Relaxed surfaces of Zr3OsO (Cmcm)

Miller indices refer to the conventional cell with roughly a = 3.3 Å, b = 11.6 Å, c = 8.9 Å. A slab's termination, or an adsorbate's site, needn't be the most stable one. Unless it was free, the lattice is the bulk crystal's, which may come from another functional.

A (132) slab (10 O, 10 Os and 30 Zr atoms), relaxed in r2SCAN:
50
Lattice="7.5976 0 0 -3.2678 10.203 0 0 0 25.1902" pbc="T T F"
Os 3.533 2.061 7.685
Zr 0.913 1.9 7.838
Zr 4.291 8.58 7.889
O 0.092 4.075 8.097
Zr 5.492 3.468 8.326
Zr 2.368 4.507 8.324
O 2.29 9.061 8.465
Zr -0.046 9.462 8.67
Zr -0.452 5.998 9.008
Os 4.461 6.216 9.015
Zr 5.932 0.594 9.647
Os 0.974 0.186 9.73
Zr 2.259 7.464 9.955
Zr 3.15 2.102 10.237
O 0.039 7.814 10.353
O 5.42 2.685 10.464
Zr 0.133 3.228 10.489
Zr -2.206 8.012 10.842
Os 2.219 4.869 10.974
Zr 4.991 4.774 11.191
Zr 0.487 9.504 11.886
Os 3.199 9.352 12.005
Zr 0.118 6.195 12.151
Zr 0.965 0.818 12.521
O 3.268 1.409 12.595
O 5.433 6.511 12.595
Zr 5.571 2.001 12.669
Zr 3.15 6.827 13.039
Os 0.069 3.67 13.185
Zr 2.781 3.517 13.304
Zr -1.723 8.248 13.999
Os 1.049 8.152 14.216
Zr 5.474 5.01 14.348
O 1.115 0.134 14.727
Zr 3.135 9.794 14.701
O 3.228 5.208 14.837
Zr 3.386 0.717 14.953
Zr 1.009 5.558 15.235
Zr 0.604 2.224 15.543
Os 5.561 2.632 15.46
Os -1.193 6.805 16.175
Zr 3.72 7.024 16.182
Zr 3.314 3.56 16.52
O 0.977 3.96 16.725
Zr 0.899 8.515 16.866
Zr -2.224 9.554 16.864
O 3.176 8.946 17.094
Zr -1.023 4.442 17.302
Zr 5.622 0.918 17.352
Os 3.003 0.757 17.505

A (110) slab (8 O, 8 Os and 24 Zr atoms), relaxed in r2SCAN:
40
Lattice="5.9827 0 0 0 8.8874 0 0 0 26.8622" pbc="T T F"
Zr 1.066 4.8 7.64
Zr 1.066 8.531 7.64
Os 1.931 2.222 8.309
Zr 4.526 6.666 8.539
O 5.167 4.5 8.637
O 5.167 8.831 8.637
Zr 5.412 2.222 8.817
Os 1.931 6.666 9.282
Zr 3.133 0.464 9.816
Zr 3.133 3.98 9.816
Zr 0.145 4.94 10.708
Zr 0.145 8.391 10.708
Os 1.303 2.222 11.065
Zr 3.545 6.666 11.595
O 4.155 4.458 11.87
O 4.155 8.873 11.87
Zr 4.761 2.222 11.977
Os 0.994 6.666 12.665
Zr 2.187 0.526 12.981
Zr 2.187 3.918 12.981
Zr 5.196 4.97 13.881
Zr 5.196 8.361 13.881
Os 0.406 2.222 14.197
Zr 2.622 6.666 14.885
O 3.229 0.014 14.992
O 3.229 4.43 14.992
Zr 3.838 2.222 15.267
Os 0.097 6.666 15.797
Zr 1.256 0.497 16.155
Zr 1.256 3.947 16.155
Zr 4.25 4.908 17.046
Zr 4.25 8.423 17.046
Os 5.453 2.222 17.58
Zr 1.971 6.666 18.045
O 2.216 0.056 18.225
O 2.216 4.388 18.225
Zr 2.857 2.222 18.323
Os 5.452 6.666 18.553
Zr 0.334 0.356 19.222
Zr 0.334 4.087 19.222

A (011) slab (6 O, 6 Os and 18 Zr atoms), relaxed in r2SCAN with the first 12 atoms held:
30
Lattice="3.3114 0 0 0 14.5325 0 0 0 25.5528" pbc="T T F"
Zr 0 4.519 11.021
Zr 1.656 7.303 11.016
Zr 0 10.005 11.803
Zr 1.656 12.789 11.797
Zr 1.656 2.109 12.618
Os 0 14.518 13.134
O 0 3.662 13.167
Os 0 7.339 13.201
O 1.656 10.928 13.167
Zr 1.656 5.215 13.717
Zr 1.656 9.067 14.537
Zr 0 11.851 14.532
Zr 0 3.048 7.825
Zr 1.656 5.583 8.4
Zr 0 8.342 8.379
Zr 0 12.03 9.158
O 0 6.487 9.682
Os 1.656 9.974 9.666
O 1.656 13.569 9.666
Os 1.656 2.706 9.802
Zr 0 0.55 10.177
Zr 1.656 0.083 15.272
Zr 0 2.797 15.393
Zr 0 6.711 16.103
Os 1.656 4.656 16.34
O 0 0.821 16.571
O 1.656 8.291 16.681
Os 1.656 11.98 16.696
Zr 0 9.854 17.155
Zr 0 13.683 17.862

A (112) slab (16 O, 16 Os and 48 Zr atoms), relaxed in r2SCAN:
80
Lattice="11.0837 0 0 -1.9787 11.8007 0 0 0 25.3486" pbc="T T F"
O 5.666 0.38 7.814
O -1.953 11.766 7.993
Zr 4.223 1.81 8.243
Zr 3.2 7.616 8.212
Os 1.159 8.97 8.264
Os 2.032 3.327 8.396
Zr 7.375 1.07 8.686
Zr 10.735 1.924 8.741
Zr 6.489 6.986 8.696
Zr 8.585 4.563 8.842
Zr 7.687 10.447 8.815
Zr 9.618 7.806 8.881
Zr -0.178 11.357 8.939
Zr 0.758 5.596 8.969
Zr 3.087 10.625 9.188
Zr 3.992 4.748 9.406
Os 6.339 3.296 9.545
Os 5.325 9.121 9.479
O 3.64 0.65 10.022
O 9.193 0.556 10.04
O 2.619 6.542 10.077
O 8.169 6.45 10.092
Zr 2.215 2.348 10.729
Os -0.181 3.751 10.728
Zr 1.215 8.317 10.71
Os -1.257 9.64 10.739
Zr 5.385 1.497 11.276
Zr 8.567 2.517 11.296
Zr 4.375 7.396 11.271
Zr 7.496 8.399 11.344
Zr 6.728 5.206 11.421
Zr 5.729 11.082 11.374
Zr 10.876 0.261 11.542
Zr 9.879 6.171 11.502
Os 4.313 3.973 12.004
Zr 1.982 5.364 12.049
Os 3.354 9.879 11.975
Zr 1.041 11.246 12.029
O 1.588 1.17 12.67
O 7.155 1.191 12.65
O 0.592 7.12 12.679
O 6.108 7.099 12.698
Zr 0.198 2.927 13.299
Os 8.95 4.317 13.345
Zr -0.84 8.845 13.32
Os 7.931 10.212 13.373
Zr 3.384 2.12 13.847
Zr 2.388 8.03 13.806
Zr 6.536 3.084 13.928
Zr 5.556 9.009 13.974
Zr 3.789 11.692 14.004
Zr 8.888 0.894 14.077
Zr 4.696 5.773 14.053
Zr 7.878 6.793 14.073
Os 2.36 4.539 14.62
Zr -0.035 5.942 14.62
Os 1.458 10.451 14.61
Zr -1.014 11.774 14.639
O 10.644 1.748 15.272
O 5.095 1.84 15.256
O 9.624 7.641 15.326
O 4.07 7.735 15.309
Os 6.924 4.994 15.804
Zr 9.272 3.542 15.943
Os 5.96 10.97 15.869
Zr 8.198 9.466 16.16
Zr 1.421 2.694 16.379
Zr 0.379 8.734 16.41
Zr 3.645 0.484 16.467
Zr 4.678 3.727 16.507
Zr 3.598 9.644 16.534
Zr 2.528 6.366 16.608
Zr 6.775 1.304 16.653
Zr 5.888 7.22 16.662
Os 0.148 4.963 16.953
Zr 10.063 0.674 17.137
Zr 9.041 6.48 17.105
Os -0.958 11.121 17.084
O 2.154 8.325 17.355
O 7.598 7.91 17.534

A (023) slab (16 O, 16 Os and 48 Zr atoms), relaxed in r2SCAN:
80
Lattice="3.3114 0 0 0 38.8047 0 0 0 25.5336" pbc="T T F"
O 0 36.82 7.688
Os 1.656 33.175 8.348
Os 0 13.871 8.39
Zr 0 18.459 8.53
Zr 1.656 37.847 8.481
Zr 1.656 8.527 8.593
Zr 0 27.852 8.639
Zr 1.656 4.708 8.74
Zr 0 24.06 8.682
O 0 10.208 8.769
O 1.656 29.522 8.786
Zr 1.656 11.849 9.041
Zr 0 31.161 9.031
Zr 0 35.229 9.044
Zr 1.656 15.85 9.173
Zr 1.656 21.379 9.249
Zr 0 2.022 9.345
Os 0 6.637 9.49
Os 1.656 25.949 9.539
O 0 22.488 10.306
O 1.656 3.116 10.375
Os 1.656 19.011 10.485
Os 0 38.537 10.59
Zr 1.656 33.208 10.947
Zr 0 9.708 11.019
Zr 0 13.831 11.02
Zr 1.656 29.065 11.065
O 0 34.846 11.255
O 1.656 15.446 11.36
Zr 1.656 23.558 11.525
Zr 0 4.234 11.576
Zr 1.656 7.011 11.606
Zr 0 26.37 11.64
Zr 1.656 36.522 11.588
Zr 0 17.102 11.679
Os 0 31.159 11.739
Os 1.656 11.774 11.795
Zr 1.656 1.421 12.043
Zr 0 20.767 11.95
O 0 8.221 12.751
O 1.656 27.552 12.783
Zr 0 34.353 13.491
Zr 1.656 15.006 13.583
Os 0 23.999 13.738
Os 1.656 4.614 13.795
Zr 1.656 9.403 13.893
Zr 1.656 18.671 13.854
Zr 0 28.762 13.928
Zr 0 38.056 13.946
Zr 0 12.215 14.008
Zr 1.656 31.539 13.958
O 0 20.327 14.174
O 1.656 0.928 14.278
Zr 0 6.708 14.468
Zr 1.656 21.942 14.513
Zr 1.656 26.065 14.515
Zr 0 2.565 14.587
Os 1.656 36.041 14.944
Os 0 16.763 15.049
O 1.656 13.285 15.228
O 0 32.657 15.158
Os 0 9.824 15.995
Os 1.656 29.137 16.043
Zr 1.656 33.751 16.188
Zr 0 14.395 16.285
Zr 0 19.924 16.36
Zr 1.656 0.544 16.49
Zr 1.656 4.613 16.503
Zr 0 23.924 16.493
O 0 6.251 16.747
O 1.656 25.565 16.764
Zr 0 31.065 16.793
Zr 1.656 7.921 16.894
Zr 1.656 11.713 16.851
Zr 0 27.246 16.941
Zr 1.656 17.314 17.003
Os 1.656 21.902 17.144
Zr 0 36.731 17.053
Os 0 2.599 17.186
O 1.656 37.758 17.845
